Relaxed structures from a DFT study of these cases:
- dicarbonyl(cyclopentadienyl)(ethyl)ruthenium adsorbed on a full inhibitor layer of bis(dimethylamino)dimethylsilane (bound by SiMe2(NMe2)2 → SiC6H17N2* + ½ H2; 1.9 per nm²) on bare Ru(0001)
- the reaction RuCpEt(CO)2 → C9H9O2Ru* + H* (by C-H scission; RuCpEt(CO)2 = dicarbonyl(cyclopentadienyl)(ethyl)ruthenium) at a full inhibitor layer of bis(dimethylamino)dimethylsilane (bound by SiMe2(NMe2)2 → SiC6H17N2* + ½ H2; 1.9 per nm²) on bare Ru(0001)
- the reaction RuCpEt(CO)2 → Ru(C5H5)Et(CO)* + CO* (RuCpEt(CO)2 = dicarbonyl(cyclopentadienyl)(ethyl)ruthenium) at a full inhibitor layer of bis(dimethylamino)dimethylsilane (bound by SiMe2(NMe2)2 → SiC6H17N2* + ½ H2; 1.9 per nm²) on bare Ru(0001)
- the reaction [C6H17N2Si]* + RuCpEt(CO)2 → [C6H17N2Si]Ru(C5H5)Et(CO)* + CO (RuCpEt(CO)2 = dicarbonyl(cyclopentadienyl)(ethyl)ruthenium) at a full inhibitor layer of bis(dimethylamino)dimethylsilane (bound by SiMe2(NMe2)2 → SiC6H17N2* + ½ H2; 1.9 per nm²) on bare Ru(0001)
- dicarbonyl(cyclopentadienyl)(ethyl)ruthenium adsorbed on a full inhibitor layer of bis(dimethylamino)dimethylsilane (bound by SiMe2(NMe2)2 → SiC6H17N2* + ½ H2; 1.9 per nm²), less one molecule per cell, on bare Ru(0001)
- the reaction RuCpEt(CO)2 → Ru(C5H5)Et(CO)* + CO* (RuCpEt(CO)2 = dicarbonyl(cyclopentadienyl)(ethyl)ruthenium) at a full inhibitor layer of bis(dimethylamino)dimethylsilane (bound by SiMe2(NMe2)2 → SiC6H17N2* + ½ H2; 1.9 per nm²), less one molecule per cell, on bare Ru(0001)

They can include metastable forms and reference structures, such as a clean host or a free molecule. Learned potentials proposed many of the starting structures, and made any amorphous part.

A slab (C26H61N6ORu101Si3), relaxed in r2SCAN+rVV10 with the first 50 atoms held:
198
Lattice="13.485 0 0 -6.7425 11.6784 0 0 0 30" pbc="T T F"
Ru 0 1.557 6
Ru 2.697 1.557 6
Ru 5.394 1.557 6
Ru 8.091 1.557 6
Ru 10.788 1.557 6
Ru -1.349 3.893 6
Ru 1.348 3.893 6
Ru 4.045 3.893 6
Ru 6.742 3.893 6
Ru 9.439 3.893 6
Ru -2.697 6.229 6
Ru 0 6.229 6
Ru 2.697 6.229 6
Ru 5.394 6.229 6
Ru 8.091 6.229 6
Ru -4.046 8.564 6
Ru -1.349 8.564 6
Ru 1.348 8.564 6
Ru 4.045 8.564 6
Ru 6.742 8.564 6
Ru -5.394 10.9 6
Ru -2.697 10.9 6
Ru 0 10.9 6
Ru 2.697 10.9 6
Ru 5.394 10.9 6
Ru 1.348 0.779 8.126
Ru 4.045 0.779 8.126
Ru 6.742 0.779 8.126
Ru 9.439 0.779 8.126
Ru 12.136 0.779 8.126
Ru 0 3.114 8.126
Ru 2.697 3.114 8.126
Ru 5.394 3.114 8.126
Ru 8.091 3.114 8.126
Ru 10.788 3.114 8.126
Ru -1.349 5.45 8.126
Ru 1.348 5.45 8.126
Ru 4.045 5.45 8.126
Ru 6.742 5.45 8.126
Ru 9.439 5.45 8.126
Ru -2.697 7.786 8.126
Ru 0 7.786 8.126
Ru 2.697 7.786 8.126
Ru 5.394 7.786 8.126
Ru 8.091 7.786 8.126
Ru -4.046 10.121 8.126
Ru -1.349 10.121 8.126
Ru 1.348 10.121 8.126
Ru 4.045 10.121 8.126
Ru 6.742 10.121 8.126
Ru 8.082 1.557 10.243
Ru 9.444 3.891 10.25
Ru 2.703 6.219 10.248
Ru 5.396 6.219 10.249
Ru 8.087 6.224 10.246
Ru -1.348 8.581 10.215
Ru 6.744 8.568 10.249
Ru -5.395 10.907 10.237
Ru 5.393 10.903 10.245
Ru -0.009 1.563 10.273
Ru 2.692 1.554 10.251
Ru 5.395 1.564 10.253
Ru 10.803 1.56 10.254
Ru -1.342 3.88 10.252
Ru 1.344 3.885 10.269
Ru 4.056 3.891 10.256
Ru 6.731 3.901 10.277
Ru -2.702 6.228 10.256
Ru 0.005 6.227 10.252
Ru -4.047 8.565 10.251
Ru 1.347 8.563 10.258
Ru 4.042 8.569 10.253
Ru -2.682 10.9 10.252
Ru -0.011 10.899 10.252
Ru 2.695 10.902 10.25
Ru 4.048 0.745 12.284
Ru 6.746 0.746 12.295
Ru 1.394 0.771 12.287
Ru 9.403 0.756 12.273
Ru 2.679 3.097 12.282
Ru 8.09 3.106 12.272
Ru 10.729 3.098 12.339
Ru -1.36 5.43 12.285
Ru 1.35 5.471 12.278
Ru 4.013 5.488 12.345
Ru 9.442 5.468 12.28
Ru -2.703 7.795 12.318
Ru 0.007 7.781 12.316
Ru 2.678 7.797 12.29
Ru 5.391 7.83 12.265
Ru 8.12 7.817 12.276
Ru -4.079 10.144 12.285
Ru 1.374 10.141 12.299
Ru 4.027 10.089 12.291
Ru 6.769 10.093 12.278
Ru 12.143 0.723 12.371
Ru 0.005 3.131 12.418
Ru 5.397 3.111 12.382
Ru 6.766 5.502 12.375
Ru -1.336 10.087 12.398
C -1.338 8.598 14.035
H -2.267 7.921 14.153
H -0.46 7.855 14.18
C 10.327 2.83 14.443
H -1.647 4.957 14.412
H 3.199 3.247 14.522
C 3.845 5.771 14.484
N 12.202 0.533 14.633
N 5.295 3.186 14.648
N 6.782 5.768 14.642
H 0.847 0.463 14.684
H 3.867 1.625 14.737
H 9.493 2.151 14.673
N -0.295 3.332 14.747
H 5.802 7.673 14.651
H 7.572 7.728 14.676
H 4.493 10.334 14.696
H 0.043 5.413 14.807
H 8.874 5.814 14.777
H 3.851 6.831 14.765
H 6.784 10.579 14.786
H -2.005 11.533 14.786
H 10.143 0.035 14.889
H 6.175 1.301 14.893
H 10.087 3.789 14.911
H 2.906 5.367 14.873
H 7.305 2.625 15.047
C 3.97 2.667 15.037
H 8.165 4.212 14.976
C -0.762 4.705 15.028
C 6.696 7.184 15.057
H 2.118 9.352 15.073
C 6.727 11.627 15.117
Si 11.863 2.203 15.181
Si 5.297 4.911 15.172
C 8.033 5.258 15.22
C 4.386 11.331 15.153
C 6.293 2.312 15.287
H 1.606 3.952 15.342
H 1.382 2.198 15.395
H 1.147 7.96 15.516
H -3.39 10.724 15.483
C 0.906 3.155 15.585
H -2.635 6.772 15.669
Si -1.297 9.473 15.706
C -2.344 10.98 15.667
H 1.298 11.654 15.668
H -3.807 8.087 15.897
C 1.46 8.947 15.859
H 3.803 2.731 16.124
H -1.057 4.824 16.081
N 0.334 9.827 16.104
H 6.687 7.275 16.154
H 4.464 11.219 16.244
H -6.686 11.649 16.211
H 8.056 5.394 16.311
H 6.159 2.29 16.377
C -3.058 7.473 16.4
C 0.787 11.145 16.5
H -2.286 11.6 16.56
H 0.662 3.232 16.652
H -0.407 6.944 16.715
H 6.698 0.088 16.826
H 2.053 8.817 16.776
N -2.011 8.334 16.999
C 11.793 2.135 17.065
C 5.38 4.873 17.055
H -3.556 6.9 17.181
H 1.488 11.07 17.344
H 10.861 1.651 17.37
H 5.38 5.893 17.445
H -0.867 1.594 17.536
H -1.711 3.141 17.491
H 4.5 4.382 17.476
H 6.261 4.368 17.459
C -0.939 7.458 17.525
O -4.725 11.385 17.752
H -0.224 8.05 18.093
C -4.005 10.523 18.081
H -1.372 6.699 18.178
H -0.675 10.252 18.306
H 4.716 0.695 18.554
Ru -3.067 9.181 18.847
H 7.948 7.303 19.128
C -1.35 10.389 19.153
C 5.174 0.193 19.412
H -3.17 6.111 19.494
H 6.115 0.715 19.632
C 8.785 7.703 19.678
C -3.455 7.074 19.892
H -0.842 9.946 20.018
H 4.505 0.359 20.26
C -4.641 8.973 20.339
H -5.441 9.696 20.386
C -2.637 7.896 20.706
C -3.374 9.092 20.991
H -1.644 7.659 21.053
H -3.061 9.899 21.635

A slab (C21H44N4O2Ru101Si2), relaxed in r2SCAN+rVV10 with the first 50 atoms held:
174
Lattice="13.485 0 0 -6.7425 11.6784 0 0 0 27.5" pbc="T T F"
Ru 0 1.557 6
Ru 2.697 1.557 6
Ru 5.394 1.557 6
Ru 8.091 1.557 6
Ru 10.788 1.557 6
Ru -1.349 3.893 6
Ru 1.348 3.893 6
Ru 4.045 3.893 6
Ru 6.742 3.893 6
Ru 9.439 3.893 6
Ru -2.697 6.229 6
Ru 0 6.229 6
Ru 2.697 6.229 6
Ru 5.394 6.229 6
Ru 8.091 6.229 6
Ru -4.046 8.564 6
Ru -1.349 8.564 6
Ru 1.348 8.564 6
Ru 4.045 8.564 6
Ru 6.742 8.564 6
Ru -5.394 10.9 6
Ru -2.697 10.9 6
Ru 0 10.9 6
Ru 2.697 10.9 6
Ru 5.394 10.9 6
Ru 1.348 0.779 8.126
Ru 4.045 0.779 8.126
Ru 6.742 0.779 8.126
Ru 9.439 0.779 8.126
Ru 12.136 0.779 8.126
Ru 0 3.114 8.126
Ru 2.697 3.114 8.126
Ru 5.394 3.114 8.126
Ru 8.091 3.114 8.126
Ru 10.788 3.114 8.126
Ru -1.349 5.45 8.126
Ru 1.348 5.45 8.126
Ru 4.045 5.45 8.126
Ru 6.742 5.45 8.126
Ru 9.439 5.45 8.126
Ru -2.697 7.786 8.126
Ru 0 7.786 8.126
Ru 2.697 7.786 8.126
Ru 5.394 7.786 8.126
Ru 8.091 7.786 8.126
Ru -4.046 10.121 8.126
Ru -1.349 10.121 8.126
Ru 1.348 10.121 8.126
Ru 4.045 10.121 8.126
Ru 6.742 10.121 8.126
Ru 2.699 1.558 10.238
Ru 8.091 1.559 10.24
Ru -2.688 6.237 10.239
Ru 2.7 6.224 10.245
Ru 5.401 6.215 10.246
Ru -1.355 8.574 10.216
Ru 6.753 8.572 10.243
Ru -5.398 10.914 10.243
Ru -0.01 10.896 10.25
Ru 2.695 10.901 10.246
Ru 5.391 10.899 10.246
Ru -0.013 1.557 10.263
Ru 5.394 1.568 10.251
Ru 10.799 1.559 10.252
Ru -1.346 3.885 10.265
Ru 1.345 3.888 10.256
Ru 4.062 3.892 10.264
Ru 6.731 3.902 10.273
Ru 9.445 3.89 10.254
Ru -0.007 6.242 10.256
Ru 8.098 6.231 10.261
Ru -4.021 8.559 10.265
Ru 1.34 8.555 10.256
Ru 4.042 8.559 10.258
Ru -2.698 10.908 10.26
Ru 1.384 0.771 12.267
Ru 4.051 0.79 12.284
Ru 6.746 0.763 12.269
Ru 9.399 0.77 12.267
Ru 2.708 3.094 12.269
Ru 8.108 3.112 12.269
Ru 1.357 5.43 12.269
Ru -1.36 5.464 12.288
Ru 9.454 5.464 12.28
Ru 2.719 7.808 12.287
Ru 5.393 7.824 12.264
Ru 8.113 7.799 12.269
Ru -1.314 10.132 12.326
Ru 1.365 10.14 12.295
Ru 4.032 10.075 12.276
Ru 6.731 10.112 12.272
Ru -4.089 10.163 12.336
Ru 12.115 0.716 12.376
Ru 0.02 3.088 12.364
Ru 5.399 3.098 12.398
Ru 10.763 3.127 12.366
Ru 4.026 5.469 12.351
Ru 6.782 5.502 12.374
Ru -2.64 7.793 12.446
Ru 0.046 7.748 12.499
C -2.925 9.012 14.008
C 0.549 7.462 14.298
H 7.682 2.887 14.499
C 10.651 3.185 14.527
C 3.91 5.586 14.502
O -3.92 9.616 14.466
H 9.794 0.647 14.628
N 0.083 2.966 14.62
N 6.838 5.84 14.629
H 5.668 7.636 14.556
H 7.438 7.875 14.61
N 11.928 0.515 14.656
H 1.411 1.299 14.673
H 2.148 2.888 14.654
N 5.596 3.165 14.728
H 1.041 4.825 14.739
H 3.706 10.677 14.69
H 0.887 11.18 14.68
H 4.103 1.658 14.833
H -0.719 4.919 14.83
H 8.907 6.145 14.81
H 3.755 6.618 14.832
Ru -1.098 8.871 14.828
H 6.774 1.438 14.882
H 9.712 2.771 14.904
H 10.707 4.217 14.891
H 3.037 5.04 14.87
H -2.208 6.423 14.941
H 5.895 10.232 14.876
H 8.413 4.472 15.044
C 6.608 7.258 14.983
H -6.318 11.44 14.951
H -1.756 11.635 15.028
C 10.589 0.024 15.059
C 1.313 2.314 15.065
C 6.851 2.502 15.099
C 0.15 4.343 15.142
Si 12.044 2.226 15.187
Si 5.434 4.889 15.199
C 8.134 5.497 15.243
O 1.228 7.009 15.165
C 6.144 11.233 15.251
C 0.235 10.677 15.385
C 4.507 2.464 15.454
C -1.161 10.931 15.583
H 3.696 3.152 15.675
C -1.874 7.066 15.76
H 6.569 7.391 16.074
H 10.48 0.015 16.153
H 1.398 2.3 16.163
H 7.088 2.631 16.166
H 0.225 4.36 16.238
H -1.01 6.595 16.232
H 8.107 5.669 16.325
H 1.586 9.181 16.323
C 0.616 9.649 16.278
H 6.068 11.228 16.346
H 4.874 2.058 16.402
H -3.843 7.79 16.352
C -1.634 10.06 16.604
C -2.99 7.25 16.77
C -0.526 9.248 17.004
H -2.64 10.024 16.987
C 12.132 2.198 17.07
C 5.513 4.912 17.085
H -3.354 6.276 17.12
H -0.454 1.729 17.478
H 11.27 1.668 17.484
H -1.401 3.219 17.456
H 6.36 4.363 17.505
H 4.601 4.485 17.507
H 5.574 5.939 17.453
H -2.665 7.794 17.659
H -0.55 8.457 17.737

A slab (C21H44N4O2Ru101Si2), relaxed in r2SCAN+rVV10 with the first 50 atoms held:
174
Lattice="13.485 0 0 -6.7425 11.6784 0 0 0 27.5" pbc="T T F"
Ru 0 1.557 6
Ru 2.697 1.557 6
Ru 5.394 1.557 6
Ru 8.091 1.557 6
Ru 10.788 1.557 6
Ru -1.349 3.893 6
Ru 1.348 3.893 6
Ru 4.045 3.893 6
Ru 6.742 3.893 6
Ru 9.439 3.893 6
Ru -2.697 6.229 6
Ru 0 6.229 6
Ru 2.697 6.229 6
Ru 5.394 6.229 6
Ru 8.091 6.229 6
Ru -4.046 8.564 6
Ru -1.349 8.564 6
Ru 1.348 8.564 6
Ru 4.045 8.564 6
Ru 6.742 8.564 6
Ru -5.394 10.9 6
Ru -2.697 10.9 6
Ru 0 10.9 6
Ru 2.697 10.9 6
Ru 5.394 10.9 6
Ru 1.348 0.779 8.126
Ru 4.045 0.779 8.126
Ru 6.742 0.779 8.126
Ru 9.439 0.779 8.126
Ru 12.136 0.779 8.126
Ru 0 3.114 8.126
Ru 2.697 3.114 8.126
Ru 5.394 3.114 8.126
Ru 8.091 3.114 8.126
Ru 10.788 3.114 8.126
Ru -1.349 5.45 8.126
Ru 1.348 5.45 8.126
Ru 4.045 5.45 8.126
Ru 6.742 5.45 8.126
Ru 9.439 5.45 8.126
Ru -2.697 7.786 8.126
Ru 0 7.786 8.126
Ru 2.697 7.786 8.126
Ru 5.394 7.786 8.126
Ru 8.091 7.786 8.126
Ru -4.046 10.121 8.126
Ru -1.349 10.121 8.126
Ru 1.348 10.121 8.126
Ru 4.045 10.121 8.126
Ru 6.742 10.121 8.126
Ru 2.699 1.562 10.237
Ru 8.088 1.563 10.241
Ru 1.345 3.883 10.243
Ru 5.398 6.218 10.243
Ru -1.354 8.563 10.214
Ru 4.043 8.556 10.221
Ru 6.75 8.575 10.239
Ru -5.403 10.909 10.247
Ru -0.013 10.898 10.24
Ru 2.7 10.897 10.238
Ru 5.392 10.898 10.246
Ru -0.023 1.558 10.272
Ru 5.391 1.566 10.251
Ru 10.797 1.56 10.255
Ru -1.341 3.882 10.275
Ru 4.058 3.89 10.258
Ru 6.735 3.898 10.265
Ru 9.446 3.889 10.252
Ru -2.7 6.245 10.255
Ru -0.001 6.237 10.264
Ru 2.698 6.221 10.252
Ru 8.098 6.231 10.256
Ru -4.032 8.564 10.261
Ru 1.345 8.553 10.258
Ru -2.704 10.907 10.253
Ru 1.37 0.782 12.274
Ru 4.062 0.793 12.278
Ru 6.736 0.759 12.266
Ru 9.392 0.766 12.268
Ru 2.713 3.108 12.264
Ru 8.108 3.101 12.267
Ru 1.342 5.442 12.315
Ru -1.353 5.456 12.303
Ru 4.055 5.462 12.348
Ru 9.447 5.463 12.277
Ru 2.675 7.797 12.35
Ru 5.388 7.819 12.254
Ru 8.094 7.798 12.266
Ru -1.327 10.131 12.301
Ru 1.354 10.146 12.284
Ru 4.023 10.051 12.267
Ru 6.715 10.104 12.272
Ru -4.091 10.153 12.332
Ru 12.075 0.702 12.375
Ru 0.03 3.08 12.391
Ru 5.416 3.099 12.4
Ru 10.775 3.133 12.367
Ru 6.786 5.496 12.363
Ru -2.653 7.817 12.449
Ru 0.022 7.77 12.469
C 1.34 7.07 13.828
C -3.041 9.035 14.082
H 0.963 0.69 14.329
H 9.63 0.965 14.475
C 10.786 3.269 14.523
C 4.054 5.636 14.489
H -1.991 6.187 14.463
O -4.041 9.643 14.501
H 2.171 1.971 14.595
H 7.666 2.636 14.612
N 6.944 5.785 14.615
H 5.88 7.641 14.646
H 7.655 7.784 14.591
H 0.557 11.24 14.626
N 11.71 0.482 14.678
N 0.187 2.647 14.654
N 5.605 3.149 14.714
H 9.038 5.938 14.686
Ru -1.222 8.783 14.65
H 3.26 10.906 14.658
H 4.244 1.553 14.834
H 10.995 4.294 14.843
H 3.986 6.691 14.771
C 1.193 1.611 14.9
H 1.519 4.247 14.902
H 8.419 4.303 14.925
H 3.141 5.195 14.887
C 10.28 0.234 14.987
H 6.58 1.332 15.035
H 9.818 3.003 14.956
O 1.493 6.835 14.996
C 6.816 7.204 15.008
H 5.248 10.108 15.009
H 6.744 11.02 15.081
Si 12.046 2.163 15.208
C 6.772 2.391 15.19
H 3.55 3.144 15.187
Si 5.523 4.877 15.199
C 8.237 5.343 15.152
C 4.424 2.512 15.331
H -0.149 4.633 15.295
C -1.602 6.77 15.313
C 0.072 10.572 15.326
C 5.691 11.05 15.346
C 0.615 3.863 15.374
H -0.612 6.396 15.556
H -2.002 11.406 15.551
H 1.674 9.074 15.708
C -1.267 10.667 15.825
C 0.684 9.443 15.918
H 1.24 1.311 15.959
H 10.08 0.311 16.067
H 6.865 7.313 16.102
H 8.288 5.5 16.237
H 6.96 2.56 16.26
H -3.48 7.191 16.338
H 4.575 2.344 16.406
H 0.818 3.65 16.433
H 5.592 11.118 16.438
C -2.55 6.639 16.493
H -2.817 5.589 16.675
C -1.472 9.596 16.736
C -0.271 8.825 16.755
C 12.105 2.146 17.092
C 5.59 4.907 17.082
H -0.103 7.917 17.312
H -2.375 9.403 17.291
H 5.62 5.941 17.434
H -2.104 7.012 17.417
H -0.51 1.637 17.513
H 11.214 1.664 17.503
H -1.377 3.172 17.465
H 6.442 4.385 17.525
H 4.678 4.468 17.495

A slab (C21H44N4O2Ru101Si2), relaxed in r2SCAN+rVV10 with the first 50 atoms held:
174
Lattice="13.485 0 0 -6.7425 11.6784 0 0 0 27.5" pbc="T T F"
Ru 0 1.557 6
Ru 2.697 1.557 6
Ru 5.394 1.557 6
Ru 8.091 1.557 6
Ru 10.788 1.557 6
Ru -1.349 3.893 6
Ru 1.348 3.893 6
Ru 4.045 3.893 6
Ru 6.742 3.893 6
Ru 9.439 3.893 6
Ru -2.697 6.229 6
Ru 0 6.229 6
Ru 2.697 6.229 6
Ru 5.394 6.229 6
Ru 8.091 6.229 6
Ru -4.046 8.564 6
Ru -1.349 8.564 6
Ru 1.348 8.564 6
Ru 4.045 8.564 6
Ru 6.742 8.564 6
Ru -5.394 10.9 6
Ru -2.697 10.9 6
Ru 0 10.9 6
Ru 2.697 10.9 6
Ru 5.394 10.9 6
Ru 1.348 0.779 8.126
Ru 4.045 0.779 8.126
Ru 6.742 0.779 8.126
Ru 9.439 0.779 8.126
Ru 12.136 0.779 8.126
Ru 0 3.114 8.126
Ru 2.697 3.114 8.126
Ru 5.394 3.114 8.126
Ru 8.091 3.114 8.126
Ru 10.788 3.114 8.126
Ru -1.349 5.45 8.126
Ru 1.348 5.45 8.126
Ru 4.045 5.45 8.126
Ru 6.742 5.45 8.126
Ru 9.439 5.45 8.126
Ru -2.697 7.786 8.126
Ru 0 7.786 8.126
Ru 2.697 7.786 8.126
Ru 5.394 7.786 8.126
Ru 8.091 7.786 8.126
Ru -4.046 10.121 8.126
Ru -1.349 10.121 8.126
Ru 1.348 10.121 8.126
Ru 4.045 10.121 8.126
Ru 6.742 10.121 8.126
Ru 2.693 1.553 10.243
Ru 8.091 1.562 10.237
Ru 1.344 3.889 10.244
Ru -1.361 8.562 10.246
Ru 1.347 8.566 10.242
Ru 6.739 8.567 10.246
Ru -5.4 10.903 10.241
Ru -2.698 10.902 10.24
Ru -0.008 10.903 10.235
Ru 2.688 10.894 10.242
Ru 5.392 10.9 10.246
Ru -0.009 1.561 10.264
Ru 5.394 1.553 10.251
Ru 10.8 1.557 10.25
Ru -1.348 3.876 10.258
Ru 4.061 3.891 10.265
Ru 6.732 3.903 10.265
Ru 9.446 3.891 10.254
Ru -2.697 6.237 10.27
Ru 0.001 6.233 10.251
Ru 2.713 6.221 10.256
Ru 5.392 6.219 10.261
Ru 8.085 6.232 10.256
Ru -4.04 8.561 10.265
Ru 4.047 8.563 10.256
Ru 6.76 0.747 12.268
Ru 1.362 0.776 12.268
Ru 4.032 0.793 12.271
Ru 9.414 0.758 12.271
Ru 2.698 3.095 12.267
Ru 8.105 3.094 12.257
Ru -1.338 5.46 12.279
Ru 1.352 5.481 12.268
Ru 9.44 5.465 12.277
Ru 0.017 7.762 12.326
Ru 2.65 7.757 12.342
Ru 5.417 7.793 12.345
Ru 8.078 7.801 12.284
Ru 1.318 10.137 12.299
Ru 4.025 10.136 12.324
Ru 6.764 10.115 12.277
Ru -4.09 10.153 12.337
Ru 12.122 0.733 12.384
Ru 0.031 3.119 12.371
Ru 5.418 3.058 12.389
Ru 10.761 3.125 12.361
Ru 4.029 5.41 12.373
Ru 6.772 5.488 12.389
Ru -2.654 7.759 12.375
Ru -1.339 10.131 12.388
C 4.01 8.603 13.67
C -2.477 9.866 14.071
H 7.77 2.598 14.537
C 10.663 3.23 14.522
C 3.942 5.313 14.532
H -3.475 7.471 14.466
O -3.545 10.338 14.485
N 0.076 3.212 14.631
Ru -1.046 8.71 14.635
H 1.833 9.913 14.645
N 12.029 0.641 14.671
H 9.888 0.687 14.688
H 6.835 1.137 14.732
N 5.657 2.871 14.672
H 2.135 3.227 14.684
H 8.458 4.202 14.68
H -0.873 5.123 14.702
H 0.893 5.159 14.672
N 6.86 5.577 14.68
H 4.568 1.064 14.782
H 7.465 7.599 14.794
H 1.459 1.622 14.9
H 9.756 2.769 14.918
H 10.661 4.268 14.867
H 3.069 4.777 14.909
H 8.922 5.874 14.877
H 3.844 6.336 14.909
O 3.98 8.559 14.889
H 6.055 10.375 14.904
H 3.879 10.766 14.924
H -6.188 11.624 14.866
C 6.902 2.187 15.049
H 5.721 7.357 15.008
C 0.024 4.621 15.073
C 10.713 0.144 15.162
Si 12.096 2.355 15.194
H 3.633 2.513 15.171
C 1.327 2.669 15.162
Si 5.461 4.585 15.207
C 8.173 5.126 15.155
C 6.699 6.944 15.23
H 1.696 7.307 15.239
C 6.298 11.393 15.232
C 4.597 2.041 15.283
H -2.339 6.437 15.321
C -2.699 7.468 15.256
C 1.076 9.445 15.266
C 1.02 8.064 15.603
C 0.044 10.12 15.983
H -0.164 11.177 15.954
H 7.071 2.219 16.137
H 0.053 4.693 16.169
H 8.198 5.011 16.248
H 10.634 0.248 16.253
H 1.4 2.802 16.252
H 6.842 6.934 16.319
H 6.287 11.411 16.329
H 4.799 1.877 16.351
C -0.054 7.885 16.504
H -3.688 8.916 16.543
C -3.392 7.866 16.553
H 9.184 7.274 16.705
C -0.645 9.165 16.769
H -0.36 6.95 16.949
C -1.279 2.349 17.077
C 5.496 4.538 17.09
H -1.229 3.375 17.449
H -2.76 7.691 17.426
H -1.454 9.376 17.446
H -0.417 1.81 17.477
H 11.31 1.906 17.516
H 4.626 3.991 17.46
H 6.385 4.074 17.524
H 5.42 5.551 17.49

A slab (C12H34N4Ru100Si2), relaxed in r2SCAN+rVV10 with the first 50 atoms held:
152
Lattice="13.485 0 0 -6.7425 11.6784 0 0 0 25" pbc="T T F"
Ru 0 1.557 6
Ru 2.697 1.557 6
Ru 5.394 1.557 6
Ru 8.091 1.557 6
Ru 10.788 1.557 6
Ru -1.349 3.893 6
Ru 1.348 3.893 6
Ru 4.045 3.893 6
Ru 6.742 3.893 6
Ru 9.439 3.893 6
Ru -2.697 6.229 6
Ru 0 6.229 6
Ru 2.697 6.229 6
Ru 5.394 6.229 6
Ru 8.091 6.229 6
Ru -4.046 8.564 6
Ru -1.349 8.564 6
Ru 1.348 8.564 6
Ru 4.045 8.564 6
Ru 6.742 8.564 6
Ru -5.394 10.9 6
Ru -2.697 10.9 6
Ru 0 10.9 6
Ru 2.697 10.9 6
Ru 5.394 10.9 6
Ru 1.348 0.779 8.126
Ru 4.045 0.779 8.126
Ru 6.742 0.779 8.126
Ru 9.439 0.779 8.126
Ru 12.136 0.779 8.126
Ru 0 3.114 8.126
Ru 2.697 3.114 8.126
Ru 5.394 3.114 8.126
Ru 8.091 3.114 8.126
Ru 10.788 3.114 8.126
Ru -1.349 5.45 8.126
Ru 1.348 5.45 8.126
Ru 4.045 5.45 8.126
Ru 6.742 5.45 8.126
Ru 9.439 5.45 8.126
Ru -2.697 7.786 8.126
Ru 0 7.786 8.126
Ru 2.697 7.786 8.126
Ru 5.394 7.786 8.126
Ru 8.091 7.786 8.126
Ru -4.046 10.121 8.126
Ru -1.349 10.121 8.126
Ru 1.348 10.121 8.126
Ru 4.045 10.121 8.126
Ru 6.742 10.121 8.126
Ru 2.692 1.556 10.248
Ru 8.088 1.556 10.239
Ru -4.043 8.567 10.249
Ru -1.348 8.569 10.24
Ru 1.347 8.564 10.249
Ru 6.746 8.568 10.247
Ru -5.394 10.904 10.241
Ru 2.695 10.899 10.243
Ru 5.393 10.905 10.247
Ru -0.01 1.559 10.271
Ru 5.394 1.561 10.252
Ru 10.801 1.56 10.253
Ru -1.345 3.884 10.254
Ru 1.344 3.888 10.253
Ru 4.056 3.891 10.263
Ru 6.729 3.902 10.274
Ru 9.445 3.892 10.253
Ru -2.697 6.228 10.256
Ru -0.004 6.232 10.253
Ru 2.703 6.224 10.256
Ru 5.399 6.22 10.253
Ru 8.089 6.229 10.259
Ru 4.042 8.566 10.255
Ru -2.694 10.902 10.252
Ru -0.004 10.897 10.251
Ru 6.755 0.732 12.284
Ru 1.389 0.762 12.286
Ru 4.032 0.754 12.296
Ru 9.401 0.758 12.268
Ru 2.689 3.088 12.276
Ru 8.102 3.113 12.269
Ru -1.361 5.489 12.289
Ru 1.343 5.484 12.276
Ru 4.014 5.456 12.349
Ru 9.45 5.478 12.289
Ru -2.69 7.792 12.303
Ru -0.002 7.794 12.298
Ru 2.665 7.805 12.296
Ru 5.385 7.822 12.277
Ru 8.136 7.825 12.283
Ru -4.047 10.13 12.304
Ru -1.35 10.118 12.304
Ru 1.344 10.119 12.304
Ru 4.027 10.087 12.284
Ru 6.759 10.103 12.284
Ru 12.129 0.734 12.379
Ru 0.013 3.127 12.389
Ru 5.397 3.083 12.384
Ru 10.746 3.121 12.354
Ru 6.772 5.493 12.387
H 7.681 2.894 14.51
C 10.492 3.106 14.5
C 3.827 5.479 14.497
H 5.495 7.524 14.496
N 12.041 0.585 14.645
H -1.19 5.093 14.628
H 9.905 0.442 14.719
N 5.576 3.03 14.657
N -0.088 3.258 14.674
N 6.731 5.774 14.672
H 7.243 7.824 14.702
H 4.022 10.575 14.696
H 0.624 0.106 14.847
H 6.851 1.361 14.799
H 9.599 2.569 14.83
H 2.945 4.94 14.847
H 0.567 5.268 14.763
H 6.272 10.413 14.834
H 4.596 1.174 14.854
H 1.955 3.469 14.913
H 10.413 4.128 14.882
H 8.785 6.159 14.914
H 3.699 6.505 14.863
H 1.415 1.806 15.038
C 6.409 7.181 15.005
C 6.856 2.428 15.055
H 3.551 2.579 15.056
C -0.289 4.667 15.088
C 4.049 11.601 15.093
Si 11.966 2.303 15.181
H 8.331 4.483 15.226
Si 5.346 4.746 15.179
C 6.395 11.443 15.198
C 4.533 2.183 15.279
C 1.166 2.829 15.305
C 8.016 5.511 15.354
H 7.041 2.53 16.135
H 6.253 7.309 16.087
H -0.378 4.755 16.18
H 4.004 11.542 16.189
H 6.369 11.43 16.297
H 4.676 2.119 16.366
H 1.133 2.942 16.398
H 7.939 5.734 16.426
C 12.009 2.254 17.067
C 5.376 4.705 17.064
H 11.117 1.75 17.445
H 4.457 4.247 17.437
H -0.607 1.749 17.493
H -1.499 3.268 17.472
H 6.218 4.163 17.501
H 5.399 5.722 17.463
